Relaxed surfaces of RbPbBiTeO6 (Pmn21)

Miller indices refer to the conventional cell with roughly a = 5.9 Å, b = 8.5 Å, c = 6.1 Å. A slab's termination, or an adsorbate's site, needn't be the most stable one. Unless it was free, the lattice is the bulk crystal's, which may come from another functional.

A (010) slab with H added as an adsorbate (2 Bi, 1 H, 12 O, 2 Pb, 2 Rb and 2 Te atoms, net moment 0.1 μB), relaxed in r2SCAN with the first 12 atoms held:
21
Lattice="5.931 0 0 0 6.1062 0 0 0 24.4022" pbc="T T F"
Rb 0 6.071 6.848
O 2.965 0.043 7.075
Te 2.965 0.045 8.909
Bi 0 2.991 8.888
O 1.577 1.451 9.109
O 4.354 1.451 9.109
O 1.534 4.868 9.151
O 4.397 4.868 9.151
O 0 3.279 10.927
Pb 0 5.873 10.868
O 2.965 0.225 10.975
Pb 2.965 2.82 11.034
O 1.456 1.76 12.849
O 4.47 1.766 12.845
Te 0.001 3.098 12.961
O 1.42 4.512 12.959
O 4.521 4.518 12.969
Bi 2.966 0.008 13.081
Rb 2.967 3.125 15.02
H 0.005 1.904 15.146
O 0.002 2.87 15.101

A (010) slab (2 Bi, 12 O, 2 Pb, 2 Rb and 2 Te atoms), relaxed in r2SCAN with the first 12 atoms held:
20
Lattice="5.931 0 0 0 6.1062 0 0 0 24.4022" pbc="T T F"
Rb 0 6.071 6.848
O 2.965 0.043 7.075
Te 2.965 0.045 8.909
Bi 0 2.991 8.888
O 1.577 1.451 9.109
O 4.354 1.451 9.109
O 1.534 4.868 9.151
O 4.397 4.868 9.151
O 0 3.279 10.927
Pb 0 5.873 10.868
O 2.965 0.225 10.975
Pb 2.965 2.82 11.034
O 1.429 1.801 12.739
O 4.499 1.804 12.739
O 1.391 4.491 12.806
O 4.544 4.494 12.805
Te 0 3.088 12.993
Bi 2.966 6.042 13.013
O 5.927 3.061 14.827
Rb 2.952 3.006 15.048

A (010) slab with H added as an adsorbate (2 Bi, 1 H, 12 O, 2 Pb, 2 Rb and 2 Te atoms, net moment 1 μB), relaxed in HSE06+D4 with the first 12 atoms held:
21
Lattice="5.931 0 0 0 6.1062 0 0 0 24.4022" pbc="T T F"
Rb 0 6.071 6.848
O 2.965 0.043 7.075
Te 2.965 0.045 8.909
Bi 0 2.991 8.888
O 1.577 1.451 9.109
O 4.354 1.451 9.109
O 1.534 4.868 9.151
O 4.397 4.868 9.151
O 0 3.279 10.927
Pb 0 5.873 10.868
O 2.965 0.225 10.975
Pb 2.965 2.82 11.034
O 1.446 1.781 12.777
O 4.489 1.774 12.774
Te 5.93 3.08 12.928
O 1.429 4.538 12.89
O 4.489 4.527 12.888
Bi 2.964 6.069 13.043
Rb 2.963 3.073 14.983
H 5.929 1.844 15.131
O 5.928 2.806 15.097

A (010) slab (2 Bi, 12 O, 2 Pb, 2 Rb and 2 Te atoms), relaxed in HSE06+D4 with the first 12 atoms held:
20
Lattice="5.931 0 0 0 6.1062 0 0 0 24.4022" pbc="T T F"
Rb 0 6.071 6.848
O 2.965 0.043 7.075
Te 2.965 0.045 8.909
Bi 0 2.991 8.888
O 1.577 1.451 9.109
O 4.354 1.451 9.109
O 1.534 4.868 9.151
O 4.397 4.868 9.151
O 0 3.279 10.927
Pb 0 5.873 10.868
O 2.965 0.225 10.975
Pb 2.965 2.82 11.034
O 1.424 1.831 12.73
O 4.507 1.831 12.73
O 1.385 4.511 12.764
O 4.546 4.511 12.764
Te 0 3.104 12.96
Bi 2.965 6.025 12.988
O 0 3.111 14.788
Rb 2.965 2.996 15.032

A (010) slab with H added as an adsorbate (2 Bi, 1 H, 12 O, 2 Pb, 2 Rb and 2 Te atoms), relaxed in HSE06+D4 with the first 12 atoms held:
21
Lattice="5.931 0 0 0 6.1062 0 0 0 24.4022" pbc="T T F"
Rb 0 6.071 6.848
O 2.965 0.043 7.075
Te 2.965 0.045 8.909
Bi 0 2.991 8.888
O 1.577 1.451 9.109
O 4.354 1.451 9.109
O 1.534 4.868 9.151
O 4.397 4.868 9.151
O 0 3.279 10.927
Pb 0 5.873 10.868
O 2.965 0.225 10.975
Pb 2.965 2.82 11.034
O 1.441 1.769 12.84
O 4.477 1.785 12.83
Te 0.003 3.105 12.937
O 1.427 4.511 12.93
O 4.535 4.529 12.949
Bi 2.967 0.009 13.055
Rb 2.971 3.134 14.989
H 0.01 1.932 15.118
O 0.004 2.893 15.05
